Relaxed surfaces of Zn2Ti2ScTaO10 (Pbcm)

Miller indices refer to the conventional cell with roughly a = 9.9 Å, b = 10.2 Å, c = 7.6 Å. A slab's termination, or an adsorbate's site, needn't be the most stable one. Unless it was free, the lattice is the bulk crystal's, which may come from another functional.

A (102) slab (120 O, 12 Sc, 12 Ta, 24 Ti and 24 Zn atoms), relaxed in r2SCAN with the first 64 atoms held:
192
Lattice="10.2495 0 0 0 21.2825 0 0 0 24.2727" pbc="T T F"
O 5.799 0.347 11.005
O 9.629 0.384 10.991
O 5.69 5.502 11.021
O 5.746 11.026 10.991
O 9.575 10.988 11.005
O 9.685 16.143 11.021
O 9.685 5.533 11.103
O 5.69 16.175 11.103
O 2.639 10.149 11.325
O 2.485 20.79 11.325
O 2.562 4.678 11.382
O 2.562 15.319 11.382
Zn 7.687 4.368 11.5
Zn 7.753 9.787 11.463
Zn 7.687 15.01 11.5
Zn 7.621 20.429 11.463
Sc 0.717 9.324 11.639
Ta 4.512 9.319 11.641
Ta 0.612 19.96 11.641
Sc 4.408 19.965 11.639
Ti 0.724 3.911 11.664
Ti 4.4 3.918 11.681
Ti 0.724 14.559 11.681
Ti 4.4 14.553 11.664
O 9.123 3.107 11.944
O 6.288 8.558 11.931
O 6.251 13.748 11.944
O 9.086 19.199 11.931
O 6.251 3.131 12.008
O 9.067 8.381 11.999
O 9.123 13.772 12.008
O 6.307 19.022 11.999
O 1.126 2.29 12.329
O 3.999 2.265 12.265
O 1.163 7.48 12.342
O 3.943 7.657 12.274
O 1.126 12.907 12.265
O 3.999 12.931 12.329
O 3.962 18.121 12.342
O 1.182 18.298 12.274
Ti 5.849 1.479 12.591
Ti 9.525 1.485 12.608
Sc 5.842 6.714 12.633
Ta 9.637 6.719 12.632
Ti 5.849 12.126 12.608
Ti 9.525 12.12 12.591
Ta 5.737 17.36 12.632
Sc 9.533 17.356 12.633
Zn 2.562 1.028 12.773
Zn 2.628 6.25 12.81
Zn 2.562 11.669 12.773
Zn 2.497 16.892 12.81
O 7.687 0.718 12.891
O 7.764 5.889 12.948
O 7.687 11.36 12.891
O 7.61 16.53 12.948
O 4.56 10.504 13.169
O 0.565 21.146 13.169
O 0.621 5.012 13.282
O 4.45 5.05 13.268
O 0.565 10.536 13.252
O 0.674 15.691 13.268
O 4.504 15.653 13.282
O 4.56 21.177 13.252
O 2.425 8.392 7.401
O 2.7 19.033 7.401
O 9.728 3.943 7.504
O 5.461 4.125 7.546
O 9.791 9.655 7.51
O 5.646 14.584 7.504
O 9.913 14.766 7.546
O 5.583 20.296 7.51
O 5.873 9.442 7.576
O 9.501 20.083 7.576
O 2.543 3.088 7.75
O 2.582 13.729 7.75
O 9.123 7.193 8.005
Sc 4.378 8.055 8.035
O 6.252 17.835 8.005
Sc 0.747 18.696 8.035
Ta 0.685 8.139 8.08
Zn 7.611 8.424 8.075
Ta 4.44 18.781 8.08
Zn 7.764 19.065 8.075
O 6.256 1.771 8.215
Ti 0.689 2.725 8.212
Ti 4.287 2.723 8.221
Zn 7.76 2.993 8.182
O 6.279 6.926 8.246
O 9.118 12.413 8.215
Ti 0.837 13.365 8.221
Ti 4.436 13.367 8.212
Zn 7.615 13.634 8.182
O 9.095 17.567 8.246
O 9.121 1.68 8.346
O 6.254 12.322 8.346
O 1.069 0.883 8.617
O 4.056 11.524 8.617
O 1.069 6.358 8.777
O 4.055 16.999 8.777
Ti 5.856 0.181 8.947
O 4.046 0.995 8.861
Sc 9.525 5.391 8.91
O 3.957 6.228 8.867
Ti 9.518 10.822 8.947
O 1.078 11.636 8.861
Sc 5.85 16.032 8.91
O 1.168 16.869 8.867
Ti 9.569 0.043 8.954
Ta 5.697 5.334 9.004
Ti 5.805 10.684 8.954
Ta 9.678 15.975 9.004
O 7.577 4.552 9.39
O 7.75 9.983 9.388
O 7.797 15.194 9.39
O 7.624 20.625 9.388
Zn 2.527 0.053 9.466
Zn 2.441 5.283 9.514
Zn 2.598 10.694 9.466
Zn 2.684 15.924 9.514
O 0.724 3.698 9.749
O 0.786 9.072 9.655
O 4.432 9.142 9.692
O 4.4 14.339 9.749
O 4.338 19.714 9.655
O 0.693 19.783 9.692
O 4.413 3.677 9.771
O 0.712 14.318 9.771
O 5.837 1.719 14.502
O 9.525 1.698 14.524
O 5.849 12.34 14.524
O 9.537 12.361 14.502
O 9.557 6.896 14.581
O 5.911 6.965 14.618
O 5.818 17.537 14.581
O 9.463 17.607 14.618
Zn 7.809 0.113 14.759
Zn 7.722 5.344 14.806
Zn 7.565 10.755 14.759
Zn 7.652 15.985 14.806
O 2.672 0.844 14.883
O 2.625 6.055 14.885
O 2.452 11.485 14.883
O 2.5 16.696 14.885
Ta 4.553 0.063 15.269
Ti 4.393 5.216 15.326
Ti 0.681 5.354 15.319
Ta 0.572 10.704 15.269
Ti 0.731 15.857 15.326
Ti 4.444 15.995 15.319
Sc 0.725 0.006 15.363
O 6.203 4.402 15.412
O 9.082 9.81 15.406
Sc 4.4 10.647 15.363
O 9.171 15.043 15.412
O 6.292 20.451 15.406
O 6.194 9.68 15.496
O 9.18 20.321 15.496
O 9.181 4.514 15.655
O 6.194 15.155 15.655
O 1.129 3.716 15.927
O 3.996 14.357 15.927
O 1.154 9.112 16.027
O 3.971 19.753 16.027
Zn 2.49 2.404 16.091
Ti 5.962 2.673 16.052
Ti 9.561 2.671 16.061
O 3.994 3.625 16.058
Zn 2.635 13.045 16.091
Ti 5.813 13.312 16.061
Ti 9.412 13.314 16.052
O 1.131 14.266 16.058
Zn 2.486 7.614 16.198
Ta 5.809 7.898 16.193
Sc 9.502 7.983 16.237
Zn 2.639 18.255 16.198
Ta 9.565 18.54 16.193
Sc 5.872 18.624 16.237
O 3.998 8.844 16.268
O 1.127 19.486 16.268
O 7.707 2.309 16.523
O 7.667 12.95 16.523
O 4.789 1.271 16.727
O 0.748 6.596 16.697
O 0.336 11.913 16.727
O 4.377 17.237 16.697
O 0.522 1.454 16.769
O 4.666 6.383 16.763
O 4.603 12.095 16.769
O 0.458 17.024 16.763
O 7.55 7.646 16.872
O 7.825 18.287 16.872

A (120) slab (120 O, 12 Sc, 12 Ta, 24 Ti and 24 Zn atoms), relaxed in r2SCAN with the first 88 atoms held:
192
Lattice="7.578 0 0 0 22.3735 0 0 0 29.0784" pbc="T T F"
Zn 5.683 0.263 12.019
O 0.034 14.414 12.005
O 3.755 14.414 12.005
Zn 1.894 0.202 12.136
O 0.044 18.271 12.09
O 3.745 18.271 12.09
O 5.683 8.583 12.19
O 5.683 11.798 12.186
Sc 5.683 18.837 12.211
O 1.894 8.761 12.26
O 1.894 11.728 12.323
Ta 1.894 18.794 12.307
O 0.034 4.028 12.418
O 3.755 4.028 12.418
O 0 1.086 12.518
O 3.789 1.086 12.518
Ti 3.798 16.156 12.451
Ti 7.569 16.156 12.451
O 1.894 16.605 12.566
O 5.683 16.617 12.632
O 1.894 20.635 12.615
Zn 0 12.568 12.669
Zn 3.789 12.568 12.669
O 5.683 20.795 12.718
O 3.833 6.567 13.095
O 7.534 6.567 13.095
Ta 5.683 7.046 13.395
Sc 1.894 6.994 13.486
Sc 5.683 10.133 13.491
Ta 1.894 10.08 13.581
O 0.044 10.56 13.882
O 3.745 10.56 13.882
O 1.894 0.51 14.344
Zn 0 4.558 14.307
Zn 3.789 4.558 14.307
O 1.894 18.704 14.258
O 5.683 0.521 14.41
O 5.683 18.864 14.362
Ti 0.009 0.971 14.526
Ti 3.78 0.971 14.526
O 0 16.04 14.459
O 3.789 16.04 14.459
O 3.823 13.098 14.559
O 7.544 13.098 14.559
O 5.683 5.398 14.653
O 5.683 8.366 14.716
Ta 5.683 20.706 14.67
O 1.894 5.328 14.79
O 1.894 8.543 14.786
Zn 5.683 16.924 14.841
Sc 1.894 20.662 14.765
O 3.833 21.229 14.886
O 7.534 21.229 14.886
O 3.823 2.712 14.971
O 7.544 2.712 14.971
Zn 1.894 16.864 14.957
O 1.894 11.139 15.514
O 5.683 11.078 15.543
Ti 0.009 14.471 15.718
Ti 3.78 14.471 15.718
Ti 3.798 11.494 15.813
Ti 7.569 11.494 15.813
O 5.683 14.826 16.018
O 1.894 14.887 15.989
O 0.034 0.88 16.561
O 3.755 0.88 16.561
O 0.044 4.736 16.646
O 3.745 4.736 16.646
Zn 5.683 9.102 16.575
Zn 1.894 9.041 16.691
O 5.683 17.422 16.746
O 5.683 20.637 16.742
Sc 5.683 5.303 16.767
O 1.894 17.6 16.815
Ta 1.894 5.259 16.862
O 1.894 20.567 16.879
Ti 3.798 2.621 17.006
Ti 7.569 2.621 17.006
O 0.034 12.867 16.973
O 3.755 12.867 16.973
O 1.894 3.071 17.122
O 0 9.925 17.073
O 3.789 9.925 17.073
O 5.683 3.082 17.188
O 1.894 7.101 17.17
Zn 0 21.407 17.225
Zn 3.789 21.407 17.225
O 5.683 7.261 17.274
O 0.102 9.326 7.249
O 3.687 9.326 7.249
O 3.802 5.661 7.404
O 7.565 5.661 7.404
O 5.683 21.994 7.617
Sc 5.683 9.839 7.689
O 1.894 22.301 7.71
O 5.683 3.029 7.824
Ta 1.894 9.781 7.838
O 1.894 2.982 7.947
Zn 3.859 3.792 7.989
Zn 7.508 3.792 7.989
Ti 3.804 7.22 8.041
Ti 7.563 7.22 8.041
O 5.683 7.778 7.979
O 1.894 11.611 7.987
O 1.894 7.671 8.072
O 5.683 11.811 8.075
O 3.87 19.901 8.612
O 7.497 19.901 8.612
Sc 5.683 1.314 8.8
Ta 5.683 20.628 8.835
Ta 1.894 1.308 8.933
Sc 1.894 20.654 8.887
O 0.028 1.602 9.429
O 3.76 1.602 9.429
O 1.894 9.777 9.722
O 5.683 9.956 9.751
O 1.894 14.098 9.758
O 5.683 14.09 9.773
Zn 3.798 18.261 9.83
Zn 7.569 18.261 9.83
O 3.838 7.186 9.939
O 7.529 7.186 9.939
Ta 5.683 11.855 9.932
O 3.818 4.222 9.982
O 7.549 4.222 9.982
Sc 1.894 11.838 10.038
Ti 0.018 14.466 10.139
Ti 3.771 14.466 10.139
O 5.683 18.786 10.157
O 5.683 21.839 10.199
O 1.894 22.045 10.236
Zn 5.683 8.012 10.339
O 3.838 12.375 10.268
O 7.529 12.375 10.268
O 3.801 16.241 10.301
O 7.566 16.241 10.301
O 1.894 18.803 10.25
Zn 1.894 7.896 10.463
O 5.683 2.224 11.021
O 1.894 2.288 10.996
Ti 3.798 2.578 11.189
Ti 7.568 2.578 11.189
Ti 0.001 5.494 11.213
Ti 3.788 5.494 11.213
O 1.894 6.046 11.424
O 5.683 5.96 11.492
O 3.832 15.46 17.576
O 7.535 15.46 17.576
Ta 5.683 15.813 18.016
Sc 5.683 18.95 18.012
Sc 1.894 15.754 18.124
Ta 1.894 18.905 18.123
O 0.05 19.441 18.425
O 3.739 19.441 18.425
O 1.894 5.195 18.875
Zn 0.055 13.34 18.941
Zn 3.734 13.34 18.941
O 0.007 2.655 18.959
O 3.781 2.655 18.959
O 1.894 9.253 18.973
O 5.683 9.331 19.003
Ti 0.005 9.846 18.978
Ti 3.783 9.846 18.978
O 5.683 14.116 19.021
O 5.683 5.343 19.084
O 3.815 22.064 19.069
O 7.552 22.064 19.069
Ta 5.683 7.2 19.161
O 1.894 14.044 19.157
Zn 5.683 3.201 19.326
Sc 1.894 7.157 19.26
O 5.683 17.165 19.348
Zn 1.894 3.181 19.357
O 1.894 17.398 19.39
O 0.011 11.41 19.562
O 3.778 11.41 19.562
O 3.889 7.647 19.73
O 7.478 7.647 19.73
O 1.894 20.148 20.037
O 5.683 20.11 20.014
Ti 3.796 0.916 20.329
Ti 7.571 0.916 20.329
Ti 3.807 20.439 20.381
Ti 7.56 20.439 20.381
O 1.894 1.537 20.532
O 5.683 1.562 20.528
Zn 5.683 18.255 20.99
Zn 1.894 18.314 21.118
O 3.8 18.807 21.387
O 7.566 18.807 21.387
O 3.802 21.887 21.508
O 7.565 21.887 21.508

A (010) slab (40 O, 4 Sc, 4 Ta, 8 Ti and 8 Zn atoms), relaxed in r2SCAN with the first 24 atoms held:
64
Lattice="7.578 0 0 0 9.9438 0 0 0 23.8463" pbc="T T F"
O 1.894 1.754 10.71
Ta 5.683 6.363 10.702
O 3.833 6.927 10.654
O 7.534 6.927 10.654
Ti 3.798 1.302 10.814
Ti 7.569 1.302 10.814
O 5.683 1.795 10.764
Sc 1.894 6.368 10.806
O 0.034 9.494 11.216
O 3.755 9.494 11.216
O 1.894 4.395 11.253
O 5.683 4.585 11.272
Zn 5.683 3.079 12.586
O 5.683 7.251 12.575
O 0 2.119 12.652
O 3.789 2.119 12.652
Zn 1.894 3.079 12.717
O 1.894 7.251 12.729
Zn 0 8.157 12.652
Zn 3.789 8.157 12.652
O 1.894 4.585 14.032
O 5.683 4.395 14.051
O 3.823 9.494 14.088
O 7.544 9.494 14.088
O 5.683 2.545 7.55
Zn 3.829 1.976 7.698
Zn 7.538 1.976 7.698
O 1.894 2.537 7.705
Zn 5.683 7.11 7.711
O 0.006 7.659 7.686
O 3.783 7.659 7.686
Zn 1.894 7.028 7.783
O 1.894 5.355 8.816
O 3.808 0.454 8.917
O 7.559 0.454 8.917
O 5.683 5.557 8.893
Sc 5.683 3.584 9.334
Ti 0.017 8.647 9.354
Ti 3.772 8.647 9.354
Ta 1.894 3.589 9.453
O 1.894 8.198 9.502
O 5.683 8.23 9.519
O 0.04 3.059 9.564
O 3.749 3.059 9.564
Ti 0.005 1.352 14.618
Ti 3.784 1.352 14.618
O 5.683 1.74 14.592
O 1.894 1.822 14.574
Sc 5.683 6.43 14.63
O 0.043 6.917 14.647
O 3.746 6.917 14.647
Ta 1.894 6.371 14.724
Ta 5.683 3.649 15.731
Sc 1.894 3.622 15.825
Ti 3.805 8.725 15.754
Ti 7.562 8.725 15.754
O 3.863 3.023 15.901
O 7.504 3.023 15.901
O 1.894 8.197 15.897
O 5.683 8.208 15.926
O 0.047 0.441 16.325
O 3.742 0.441 16.325
O 5.683 5.307 16.443
O 1.894 5.48 16.384

A (001) slab (80 O, 8 Sc, 8 Ta, 16 Ti and 16 Zn atoms), relaxed in r2SCAN with the first 64 atoms held:
128
Lattice="9.9438 0 0 0 10.2495 0 0 0 28.2057" pbc="T T F"
O 3.017 0.565 11.239
O 0.45 3.999 11.249
O 6.927 5.69 11.239
O 9.494 9.123 11.249
Ti 8.642 0.724 11.274
O 0.45 1.126 11.317
Zn 1.787 2.562 11.283
O 7.825 2.562 11.283
Ti 8.642 4.4 11.292
O 3.017 4.56 11.327
Ti 1.302 5.849 11.274
O 9.494 6.251 11.317
O 2.119 7.687 11.283
Zn 8.157 7.687 11.283
Ti 1.302 9.525 11.292
O 6.927 9.685 11.327
O 8.19 0.621 13.178
Sc 3.576 0.717 13.178
O 5.548 1.163 13.178
O 2.693 2.639 13.178
Zn 6.864 2.628 13.178
O 5.359 3.943 13.178
Ta 3.581 4.512 13.178
O 8.149 4.45 13.178
O 1.754 5.746 13.178
Sc 6.368 5.842 13.178
O 4.395 6.288 13.178
Zn 3.079 7.753 13.178
O 7.251 7.764 13.178
O 4.585 9.067 13.178
O 1.795 9.575 13.178
Ta 6.363 9.637 13.178
O 0.45 1.126 15.038
O 3.017 4.56 15.028
O 9.494 6.251 15.038
O 6.927 9.685 15.028
O 3.017 0.565 15.116
Ti 8.642 0.724 15.081
Zn 1.787 2.562 15.072
O 7.825 2.562 15.072
O 0.45 3.999 15.106
Ti 8.642 4.4 15.063
O 6.927 5.69 15.116
Ti 1.302 5.849 15.081
O 2.119 7.687 15.072
Zn 8.157 7.687 15.072
O 9.494 9.123 15.106
Ti 1.302 9.525 15.063
Ta 3.581 0.612 16.967
O 8.149 0.674 16.967
O 5.359 1.182 16.967
O 2.693 2.485 16.967
Zn 6.864 2.497 16.967
O 5.548 3.962 16.967
Sc 3.576 4.408 16.967
O 8.19 4.504 16.967
Ta 6.363 5.737 16.967
O 1.795 5.799 16.967
O 4.585 6.307 16.967
Zn 3.079 7.621 16.967
O 7.251 7.61 16.967
O 4.395 9.086 16.967
Sc 6.368 9.533 16.967
O 1.754 9.629 16.967
O 0.36 0.9 7.022
O 9.584 6.025 7.022
O 2.901 4.781 7.334
O 7.042 9.906 7.334
O 2.833 0.537 7.55
O 7.972 2.579 7.507
O 7.111 5.662 7.55
O 1.972 7.704 7.507
Ti 8.489 0.649 7.6
Ti 8.658 4.323 7.649
Ti 1.455 5.773 7.6
Ti 1.286 9.448 7.649
Zn 1.527 2.282 7.719
O 0.496 3.898 7.723
Zn 8.417 7.407 7.719
O 9.448 9.023 7.723
Sc 3.55 4.418 9.249
Sc 6.393 9.543 9.249
Ta 3.567 0.607 9.327
O 5.346 1.183 9.324
O 5.558 3.97 9.32
Ta 6.377 5.732 9.327
O 4.598 6.308 9.324
O 4.386 9.094 9.32
O 8.161 0.689 9.417
O 2.671 2.497 9.387
Zn 6.82 2.488 9.392
O 8.245 4.512 9.432
O 1.783 5.814 9.417
Zn 3.124 7.613 9.392
O 7.273 7.622 9.387
O 1.698 9.637 9.432
Zn 1.617 2.553 18.586
Zn 8.327 7.678 18.586
O 7.773 2.537 18.825
O 2.17 7.662 18.825
O 3.058 0.733 18.86
Ti 8.648 0.679 18.935
O 0.427 4.002 18.916
O 3.082 4.34 18.906
Ti 1.296 5.804 18.935
O 6.886 5.858 18.86
O 9.517 9.127 18.916
O 6.862 9.465 18.906
O 0.45 1.119 19.016
Ti 8.567 4.409 19.002
O 9.494 6.243 19.016
Ti 1.377 9.534 19.002
Zn 6.706 2.575 20.561
Zn 3.238 7.7 20.561
O 8.021 0.567 20.688
O 5.362 4.012 20.663
Ta 3.496 4.435 20.717
O 7.952 4.416 20.714
O 1.922 5.692 20.688
O 4.582 9.137 20.663
O 1.992 9.54 20.714
Ta 6.448 9.559 20.717
Sc 3.538 0.729 20.809
Sc 6.406 5.854 20.809
O 5.552 1.091 21.17
O 4.392 6.216 21.17
O 2.964 2.724 21.265
O 6.979 7.849 21.265

A (010) slab (80 O, 8 Sc, 8 Ta, 16 Ti and 16 Zn atoms), relaxed in r2SCAN:
128
Lattice="7.578 0 0 0 19.8876 0 0 0 25.3036" pbc="T T F"
O 5.683 2.645 7.563
Zn 3.854 1.984 7.663
Zn 7.513 1.984 7.663
O 1.894 2.597 7.693
Zn 5.683 7.045 7.827
O 0.003 7.567 7.808
O 3.786 7.567 7.808
Zn 1.894 7.001 7.863
O 3.8 0.295 8.541
O 7.567 0.295 8.541
O 1.894 15.229 8.78
O 5.683 15.387 8.766
O 1.894 5.331 8.867
O 5.683 5.541 9.05
O 0.005 10.274 8.953
O 3.784 10.274 8.953
O 0.094 12.942 9.3
O 3.695 12.942 9.3
O 1.894 18.197 9.347
O 5.683 18.167 9.327
Ta 1.894 3.566 9.43
Sc 5.683 3.59 9.378
Sc 5.683 13.509 9.386
Ti 0.015 8.541 9.466
Ti 3.774 8.541 9.466
Ta 1.894 13.586 9.543
Ti 0.02 18.733 9.474
Ti 3.769 18.733 9.474
O 0.036 2.995 9.61
O 3.753 2.995 9.61
O 1.894 8.109 9.653
O 5.683 8.154 9.667
Ta 5.683 16.331 10.371
Sc 1.894 16.403 10.52
O 3.843 16.89 10.532
O 7.524 16.89 10.532
Ti 3.797 11.155 10.556
Ti 7.57 11.155 10.556
O 1.894 1.703 10.654
O 5.683 11.74 10.661
O 5.683 1.787 10.784
O 3.833 6.858 10.822
O 7.534 6.858 10.822
O 1.894 11.711 10.768
Ta 5.683 6.315 10.907
Ti 0.007 1.494 10.993
Ti 3.782 1.494 10.993
Sc 1.894 6.324 11.003
O 5.683 14.541 11.133
O 1.894 14.417 11.207
O 3.79 19.54 11.151
O 7.577 19.54 11.151
O 1.894 4.337 11.259
O 0.009 9.517 11.299
O 3.78 9.517 11.299
O 5.683 4.52 11.38
O 5.683 17.189 12.436
Zn 5.683 13.125 12.469
O 3.844 12.167 12.64
O 7.523 12.167 12.64
Zn 1.894 12.997 12.599
O 1.894 17.186 12.574
Zn 3.835 18.087 12.58
Zn 7.532 18.087 12.58
O 0.055 2.223 12.663
O 3.734 2.223 12.663
Zn 5.683 3.054 12.704
O 5.683 7.242 12.73
Zn 0.046 8.143 12.724
Zn 3.743 8.143 12.724
Zn 1.894 3.182 12.834
O 1.894 7.245 12.868
O 1.894 14.464 13.923
O 5.683 14.281 14.045
O 3.798 19.461 14.005
O 7.569 19.461 14.005
O 5.683 4.473 14.097
O 1.894 4.597 14.171
O 0.001 9.596 14.153
O 3.788 9.596 14.153
Ti 3.796 11.438 14.31
Ti 7.571 11.438 14.31
Sc 5.683 16.268 14.3
Ta 1.894 16.259 14.396
O 5.683 1.767 14.536
O 1.894 11.731 14.519
O 0.044 16.802 14.481
O 3.745 16.802 14.481
O 1.894 1.797 14.643
Ti 0.008 1.211 14.747
Ti 3.781 1.211 14.747
O 5.683 11.647 14.65
Sc 5.683 6.46 14.783
O 0.054 6.947 14.771
O 3.735 6.947 14.771
Ta 1.894 6.387 14.933
O 1.894 18.098 15.637
O 3.825 12.939 15.694
O 7.542 12.939 15.694
O 5.683 18.053 15.651
Ta 5.683 3.642 15.76
Ti 3.809 8.789 15.829
Ti 7.558 8.789 15.829
Ti 3.804 18.485 15.838
Ti 7.563 18.485 15.838
Sc 1.894 3.566 15.918
Sc 1.894 13.533 15.926
Ta 5.683 13.51 15.874
O 3.883 2.998 16.003
O 7.484 2.998 16.003
O 1.894 8.224 15.976
O 5.683 8.254 15.957
O 1.894 15.485 16.254
O 3.794 0.33 16.351
O 7.573 0.33 16.351
O 5.683 15.275 16.437
O 5.683 5.285 16.524
O 1.894 5.443 16.537
O 0.011 10.239 16.763
O 3.778 10.239 16.763
Zn 5.683 16.945 17.441
Zn 1.894 16.988 17.477
O 3.792 17.511 17.496
O 7.575 17.511 17.496
Zn 0.065 11.928 17.64
Zn 3.724 11.928 17.64
O 5.683 12.541 17.611
O 1.894 12.589 17.741
